Relaxed surfaces of Hf5NbC6 (C2/m)

Miller indices refer to the conventional cell with roughly a = 5.7 Å, b = 9.8 Å, c = 5.7 Å, beta = 109.5°. A slab's termination, or an adsorbate's site, needn't be the most stable one. Unless it was free, the lattice is the bulk crystal's, which may come from another functional.

A (10-1) slab (30 C, 25 Hf and 5 Nb atoms), relaxed in r2SCAN:
60
Lattice="6.5199 0 0 0 9.7783 0 0 0 24.2732" pbc="T T F"
C 3.266 0 7.507
C 0.027 3.287 7.525
C 3.233 3.291 7.531
C 0.027 6.491 7.525
C 3.233 6.487 7.531
C 6.517 0 7.564
Hf 1.629 1.642 7.608
Hf 4.891 1.63 7.606
Hf 4.89 4.889 7.62
Hf 1.629 8.137 7.608
Hf 4.891 8.148 7.606
Nb 1.631 4.889 7.714
C 1.612 1.611 9.811
C 4.908 1.615 9.808
C 1.632 4.889 9.791
C 4.889 4.889 9.841
C 1.612 8.168 9.811
C 4.908 8.163 9.808
Nb 0.004 0 9.853
Hf 3.259 0 9.856
Hf 3.271 3.247 9.867
Hf 6.51 3.249 9.868
Hf 3.271 6.532 9.867
Hf 6.51 6.529 9.868
C 0.003 0 12.113
Hf 1.631 1.626 12.137
Hf 4.891 1.621 12.137
C 3.278 3.276 12.138
C 6.504 3.276 12.135
Hf 1.631 4.889 12.137
Nb 4.891 4.889 12.137
C 3.278 6.502 12.138
C 6.504 6.502 12.135
Hf 1.631 8.152 12.137
Hf 4.891 8.158 12.137
C 3.259 0 12.16
Hf 0.003 0 14.417
Nb 3.258 0 14.421
Hf 3.271 3.249 14.405
Hf 6.511 3.247 14.406
C 4.893 4.889 14.433
Hf 3.271 6.529 14.405
Hf 6.511 6.532 14.406
C 1.65 1.611 14.462
C 4.874 1.615 14.465
C 1.63 4.889 14.482
C 1.65 8.168 14.462
C 4.874 8.163 14.465
Nb 1.631 4.889 16.559
C 3.265 0 16.709
Hf 1.632 1.642 16.665
Hf 4.891 1.63 16.667
C 0.029 3.291 16.743
C 3.235 3.287 16.748
Hf 4.892 4.889 16.653
C 0.029 6.487 16.743
C 3.235 6.491 16.748
Hf 1.632 8.137 16.665
Hf 4.891 8.148 16.667
C 6.516 0 16.766

A (131) slab (30 C, 25 Hf and 5 Nb atoms), relaxed in r2SCAN:
60
Lattice="7.2891 0 0 2.9164 8.7466 0 0 0 24.2753" pbc="T T F"
C 0.729 2.187 7.506
C 3.655 3.68 7.533
C 6.521 5.117 7.532
C 2.224 6.547 7.528
C 5.097 7.981 7.539
C 5.1 0.726 7.561
Hf 2.918 1.456 7.608
Hf 5.827 2.927 7.611
Hf 1.47 4.379 7.615
Hf 7.276 7.283 7.615
Hf 2.921 8.735 7.61
Nb 4.372 5.83 7.715
C 7.262 0.009 9.813
C 2.938 1.451 9.811
C 5.828 2.891 9.816
C 8.745 4.373 9.835
C 4.371 5.83 9.791
C 7.298 7.31 9.815
Nb 5.11 0.729 9.858
Hf 0.729 2.186 9.854
Hf 3.639 3.63 9.867
Hf 6.575 5.095 9.868
Hf 9.461 6.565 9.869
Hf 5.106 8.033 9.87
Hf 0 0 12.138
C 5.102 0.729 12.11
Hf 2.917 1.456 12.139
C 8.023 2.209 12.135
Hf 5.832 2.915 12.129
C 3.622 3.652 12.135
Nb 1.458 4.373 12.138
C 6.584 5.094 12.14
Hf 4.374 5.832 12.146
C 2.183 6.537 12.14
Hf 7.288 7.291 12.136
C 5.103 8.018 12.166
Hf 5.1 0.714 14.405
Hf 0.744 2.182 14.406
Hf 3.631 3.651 14.407
C 1.461 4.373 14.44
Hf 6.567 5.117 14.408
Hf 2.188 6.56 14.421
Nb 5.095 8.018 14.417
C 2.907 1.437 14.46
C 5.834 2.917 14.484
C 4.378 5.855 14.46
C 7.267 7.295 14.465
C 2.943 8.738 14.462
Nb 5.833 2.916 16.56
Hf 7.285 0.012 16.666
C 5.108 0.765 16.737
Hf 2.93 1.463 16.66
C 7.981 2.2 16.747
C 3.684 3.629 16.743
Hf 8.736 4.367 16.66
C 6.55 5.066 16.743
Hf 4.379 5.82 16.665
Hf 7.288 7.29 16.668
C 5.105 8.02 16.715
C 2.188 6.56 16.77
